Relaxed structures from a DFT study of interstitial N in ZrO2 (P21/c)

They can include metastable forms, forms that only their symmetry keeps from distorting, and reference structures, such as a clean host or a free molecule. Many lattices were held, and may come from another functional. Learned potentials proposed many of the starting structures, and made any amorphous part.

A supercell with the defect (1 N, 48 O and 24 Zr atoms, charge +1), relaxed in HSE06:
73
Lattice="-6.0151 5.2249 5.2704 -6.0151 -5.2249 5.2704 3.43 0 10.5114" pbc="T T T"
O -3.474 0.894 3.431
Zr -1.78 -0.227 3.744
Zr -4.698 -2.83 4.184
Zr -4.662 2.378 4.179
O -2.99 -1.736 4.486
O -1.085 1.262 5.119
O -5.792 -1.276 5.406
O -0.687 -1.317 5.372
O -5.765 3.947 5.396
O -3.918 1.73 6.075
O -3.958 -3.506 6.165
Zr -2.233 -2.374 6.387
Zr -2.19 2.815 6.388
Zr 0.149 0.19 6.7
Zr -5.117 0.23 6.8
O -3.408 -0.865 7.097
O -1.503 1.324 7.749
O -6.601 -3.874 7.781
O -6.717 1.318 7.789
O -6.238 -1.32 8.03
O -1.069 -1.339 7.999
O -6.245 3.853 8.01
O 0.835 0.868 8.641
O -9.538 0.88 8.72
O -4.342 0.954 8.683
O -4.465 -4.59 8.925
Zr -7.839 -0.237 9
Zr -2.615 -0.195 8.964
Zr 2.54 -0.23 8.983
Zr -5.68 2.323 9.412
Zr -5.601 -2.73 9.474
O -3.797 -1.775 9.66
O -4.041 3.699 9.696
O -8.97 -1.741 9.76
N -4.265 5.042 10.131
O -7.15 1.24 10.424
O -1.968 1.309 10.378
O -6.643 -1.27 10.64
O -1.494 -1.227 10.629
O -4.761 1.722 11.256
O 0.39 1.695 11.288
O -4.85 -3.325 11.399
Zr -3.052 -2.381 11.615
Zr -3.022 2.784 11.673
Zr -11.139 0.147 12.039
Zr -5.924 0.233 12.05
Zr -0.802 0.213 12.043
O -4.201 -0.825 12.329
O -9.366 -0.869 12.4
O 0.89 -0.896 12.37
O -4.276 4.191 12.448
O -2.403 -3.896 13.002
O -7.524 1.347 13.045
O -2.37 1.341 13.031
O -7.008 -1.361 13.276
O -1.924 -1.356 13.285
O -1.907 3.868 13.277
O -5.194 0.919 13.936
Zr -8.464 -0.147 14.248
Zr -3.491 -0.225 14.262
Zr -6.362 -2.879 14.652
Zr -6.366 2.447 14.684
O -4.676 -1.725 14.982
O -4.677 3.535 15.045
O -2.815 -3.972 15.658
O -7.895 1.336 15.658
O -2.809 1.267 15.664
O -7.566 -1.267 15.898
O -5.621 1.714 16.595
Zr -3.916 -2.401 16.888
Zr -3.938 2.826 16.895
Zr -6.839 0.227 17.312
O -5.145 -0.92 17.624

A supercell with the defect (1 N, 48 O and 24 Zr atoms, charge +1), relaxed in PBEsol:
73
Lattice="-6.0151 5.2249 5.2704 -6.0151 -5.2249 5.2704 3.43 0 10.5114" pbc="T T T"
O -3.479 0.882 3.443
Zr -1.774 -0.231 3.746
Zr -4.704 -2.836 4.183
Zr -4.668 2.373 4.178
O -2.986 -1.745 4.474
O -1.092 1.259 5.126
O -5.785 -1.274 5.399
O -0.68 -1.317 5.367
O -5.757 3.949 5.388
O -3.926 1.742 6.087
O -3.961 -3.499 6.169
Zr -2.231 -2.367 6.389
Zr -2.186 2.819 6.394
Zr 0.145 0.191 6.702
Zr -5.129 0.237 6.797
O -3.41 -0.857 7.088
O -6.613 -3.872 7.789
O -6.732 1.319 7.789
O -1.509 1.323 7.753
O -6.232 -1.319 8.024
O -1.063 -1.336 7.993
O -6.236 3.853 8.005
O -9.544 0.869 8.729
O -4.347 0.95 8.693
O 0.834 0.859 8.652
O -4.466 -4.576 8.918
Zr -7.838 -0.242 9.003
Zr -2.616 -0.2 8.968
Zr 2.552 -0.236 8.986
Zr -5.692 2.318 9.409
Zr -5.604 -2.735 9.471
O -3.795 -1.781 9.653
O -4.039 3.687 9.7
O -8.966 -1.754 9.75
N -4.264 5.037 10.149
O -7.163 1.237 10.43
O -1.978 1.306 10.382
O -6.639 -1.267 10.638
O -1.486 -1.226 10.622
O -4.764 1.73 11.264
O 0.381 1.709 11.3
O -4.846 -3.326 11.404
Zr -3.045 -2.377 11.619
Zr -3.013 2.785 11.67
Zr -11.147 0.155 12.043
Zr -5.93 0.239 12.047
Zr -0.807 0.217 12.042
O -4.198 -0.818 12.318
O -9.367 -0.863 12.4
O 0.898 -0.882 12.356
O -4.268 4.198 12.438
O -2.411 -3.894 13.01
O -2.378 1.339 13.038
O -7.528 1.353 13.049
O -7.001 -1.364 13.27
O -1.914 -1.358 13.277
O -1.896 3.866 13.271
O -5.2 0.906 13.949
Zr -3.487 -0.231 14.262
Zr -8.461 -0.149 14.25
Zr -6.369 -2.884 14.648
Zr -6.373 2.442 14.682
O -4.672 -1.738 14.969
O -4.671 3.522 15.029
O -2.827 -3.973 15.667
O -7.905 1.337 15.667
O -2.82 1.266 15.668
O -7.554 -1.267 15.894
O -5.629 1.728 16.605
Zr -3.914 -2.396 16.889
Zr -3.934 2.831 16.891
Zr -6.846 0.232 17.309
O -5.142 -0.908 17.611

A supercell with the defect (1 N, 48 O and 24 Zr atoms, charge +1), relaxed in RPBE:
73
Lattice="-6.0151 5.2249 5.2704 -6.0151 -5.2249 5.2704 3.43 0 10.5114" pbc="T T T"
O -3.514 0.838 3.484
Zr -1.777 -0.226 3.745
Zr -4.708 -2.832 4.179
Zr -4.674 2.376 4.176
O -2.964 -1.785 4.433
O -1.105 1.255 5.134
O -5.77 -1.27 5.392
O -0.68 -1.315 5.369
O -5.739 3.952 5.379
O -3.95 1.775 6.118
O -3.985 -3.466 6.198
Zr -2.235 -2.373 6.389
Zr -2.186 2.813 6.386
Zr 0.13 0.185 6.713
Zr -5.129 0.234 6.797
O -3.389 -0.824 7.054
O -6.633 -3.874 7.799
O -6.747 1.32 7.799
O -1.526 1.326 7.76
O -6.214 -1.323 8.016
O -1.051 -1.334 7.991
O -6.22 3.851 8.003
O 0.807 0.83 8.694
O -4.363 0.928 8.725
O -9.574 0.827 8.769
O -4.453 -4.565 8.904
Zr -7.837 -0.239 9.002
Zr -2.618 -0.197 8.972
Zr 2.55 -0.231 8.989
Zr -5.697 2.322 9.415
Zr -5.603 -2.737 9.464
O -3.779 -1.813 9.621
O -8.937 -1.799 9.705
O -4.016 3.667 9.673
N -4.255 5.033 10.143
O -7.18 1.235 10.437
O -1.998 1.305 10.387
O -6.625 -1.261 10.63
O -1.475 -1.224 10.616
O 0.351 1.75 11.343
O -4.785 1.754 11.295
O -4.864 -3.316 11.435
Zr -3.049 -2.387 11.617
Zr -3.014 2.789 11.672
Zr -11.143 0.155 12.038
Zr -5.93 0.234 12.045
Zr -0.815 0.214 12.043
O -4.178 -0.793 12.286
O 0.924 -0.839 12.318
O -9.346 -0.837 12.359
O -4.268 4.208 12.436
O -2.431 -3.896 13.014
O -2.398 1.343 13.047
O -7.535 1.363 13.049
O -6.989 -1.368 13.262
O -1.902 -1.363 13.266
O -1.882 3.864 13.261
O -5.227 0.869 13.988
Zr -8.451 -0.146 14.243
Zr -3.488 -0.229 14.263
Zr -6.372 -2.876 14.655
Zr -6.373 2.45 14.683
O -4.649 -1.77 14.939
O -4.647 3.488 15.006
O -2.845 -3.973 15.676
O -7.911 1.334 15.669
O -2.839 1.263 15.677
O -7.534 -1.267 15.885
O -5.656 1.77 16.652
Zr -3.911 -2.402 16.892
Zr -3.931 2.83 16.897
Zr -6.842 0.227 17.308
O -5.114 -0.87 17.574

A supercell with the defect (1 N, 48 O and 24 Zr atoms, charge +1), relaxed in r2SCAN:
73
Lattice="-6.0151 5.2249 5.2704 -6.0151 -5.2249 5.2704 3.43 0 10.5114" pbc="T T T"
O -3.494 0.868 3.457
Zr -1.778 -0.224 3.746
Zr -4.703 -2.829 4.18
Zr -4.669 2.381 4.176
O -2.978 -1.759 4.46
O -1.096 1.259 5.128
O -5.78 -1.273 5.398
O -0.683 -1.317 5.371
O -5.751 3.949 5.387
O -3.934 1.751 6.095
O -3.971 -3.488 6.183
Zr -2.234 -2.376 6.39
Zr -2.189 2.811 6.388
Zr 0.136 0.184 6.708
Zr -5.124 0.229 6.796
O -3.398 -0.844 7.076
O -6.621 -3.875 7.792
O -6.733 1.319 7.794
O -1.515 1.324 7.755
O -6.225 -1.321 8.022
O -1.059 -1.334 7.994
O -6.231 3.853 8.008
O 0.821 0.849 8.669
O -9.555 0.856 8.743
O -4.352 0.942 8.704
O -4.462 -4.574 8.912
Zr -7.837 -0.235 9.002
Zr -2.618 -0.194 8.971
Zr 2.546 -0.229 8.988
Zr -5.688 2.325 9.413
Zr -5.6 -2.734 9.466
O -3.788 -1.794 9.641
O -8.956 -1.767 9.733
O -4.028 3.68 9.691
N -4.261 5.037 10.146
O -7.166 1.239 10.43
O -1.984 1.308 10.382
O -6.634 -1.266 10.634
O -1.483 -1.226 10.622
O -4.773 1.737 11.276
O 0.369 1.723 11.315
O -4.856 -3.324 11.417
Zr -3.051 -2.387 11.618
Zr -3.02 2.783 11.671
Zr -11.142 0.15 12.042
Zr -5.929 0.23 12.045
Zr -0.808 0.211 12.042
O 0.908 -0.868 12.344
O -4.19 -0.81 12.306
O -9.359 -0.857 12.385
O -4.271 4.2 12.441
O -2.418 -3.897 13.008
O -2.385 1.34 13.039
O -7.53 1.353 13.047
O -6.998 -1.362 13.268
O -1.912 -1.359 13.274
O -1.893 3.867 13.267
O -5.21 0.895 13.961
Zr -8.459 -0.146 14.248
Zr -3.49 -0.224 14.262
Zr -6.367 -2.874 14.652
Zr -6.37 2.45 14.682
O -4.662 -1.748 14.959
O -4.662 3.512 15.024
O -2.831 -3.971 15.668
O -7.905 1.337 15.663
O -2.825 1.266 15.67
O -7.549 -1.267 15.889
O -5.638 1.741 16.622
Zr -3.914 -2.404 16.89
Zr -3.934 2.825 16.895
Zr -6.84 0.225 17.309
O -5.13 -0.895 17.599
